Relaxed structures from a DFT study of the recoil ejection of Br from the surface of Si(100)-(2×1), with one H on each dimer atom, then modified (H replaced by Br: 1.7 per nm²)

They can include metastable forms, forms that only their symmetry keeps from distorting, and reference structures, such as a clean host or a free molecule. Many lattices were held, and may come from another functional. Learned potentials proposed many of the starting structures, and made any amorphous part.

A slab (2 Br, 22 H and 56 Si atoms), relaxed in r2SCAN with the first 32 atoms held:
80
Lattice="10.8715 0 0 0 10.8715 0 0 0 25" pbc="T T F"
H 0.806 0.806 2.006
H 6.239 0.804 2
H 1.912 1.912 2.006
H 7.35 1.914 2
H 3.524 3.524 2.006
H 8.957 3.522 2
H 4.63 4.63 2.006
H 10.068 4.632 2
H 0.804 6.239 2
H 6.242 6.242 2.006
H 7.348 7.348 2.006
H 1.914 7.35 2
H 3.522 8.957 2
H 8.959 8.959 2.006
H 4.632 10.068 2
H 10.066 10.066 2.006
Si 0 0 2.928
Si 5.436 0 2.928
Si 2.718 2.718 2.928
Si 8.154 2.718 2.928
Si 0 5.436 2.928
Si 5.436 5.436 2.928
Si 2.718 8.154 2.928
Si 8.154 8.154 2.928
Si 4.077 1.359 4.287
Si 9.513 1.359 4.287
Si 1.359 4.077 4.287
Si 6.795 4.077 4.287
Si 4.077 6.795 4.287
Si 9.513 6.795 4.287
Si 1.359 9.513 4.287
Si 6.795 9.513 4.287
Si 8.13 0.023 5.644
Si 5.46 2.694 5.643
Si 10.849 2.741 5.644
Si 8.176 5.414 5.641
Si 2.694 5.459 5.644
Si 0.024 8.13 5.643
Si 5.413 8.177 5.644
Si 2.74 10.85 5.641
Si 1.36 1.358 6.917
Si 4.078 4.076 6.915
Si 6.795 6.794 6.917
Si 9.513 9.512 6.916
Si 6.794 1.359 7.085
Si 9.51 4.079 7.081
Si 1.359 6.795 7.085
Si 4.075 9.515 7.081
Si 2.723 2.714 8.232
Si 5.439 5.43 8.232
Si 8.159 8.15 8.232
Si 0.003 10.866 8.232
Si 5.431 0.001 8.483
Si 8.152 2.723 8.483
Si 10.866 5.437 8.483
Si 2.716 8.159 8.483
Si 9.597 1.294 9.714
Si 3.999 1.434 9.732
Si 1.423 3.991 9.714
Si 6.719 4.154 9.732
Si 4.162 6.729 9.714
Si 9.435 6.869 9.732
Si 6.859 9.427 9.714
Si 1.283 9.59 9.732
Si 3.227 4.926 10.899
Si 8.663 10.361 10.899
Si 2.211 0.506 10.954
Si 0.507 2.209 10.956
Si 4.932 3.22 10.95
Si 7.647 5.942 10.954
Si 5.943 7.645 10.956
Si 10.368 8.656 10.95
H 2.592 0.126 12.344
H 0.118 2.597 12.34
H 8.028 5.561 12.344
H 5.554 8.033 12.34
H 5.278 2.872 12.356
H 10.715 8.307 12.355
Br 8.051 0.098 12.98
Br 2.615 5.535 12.98
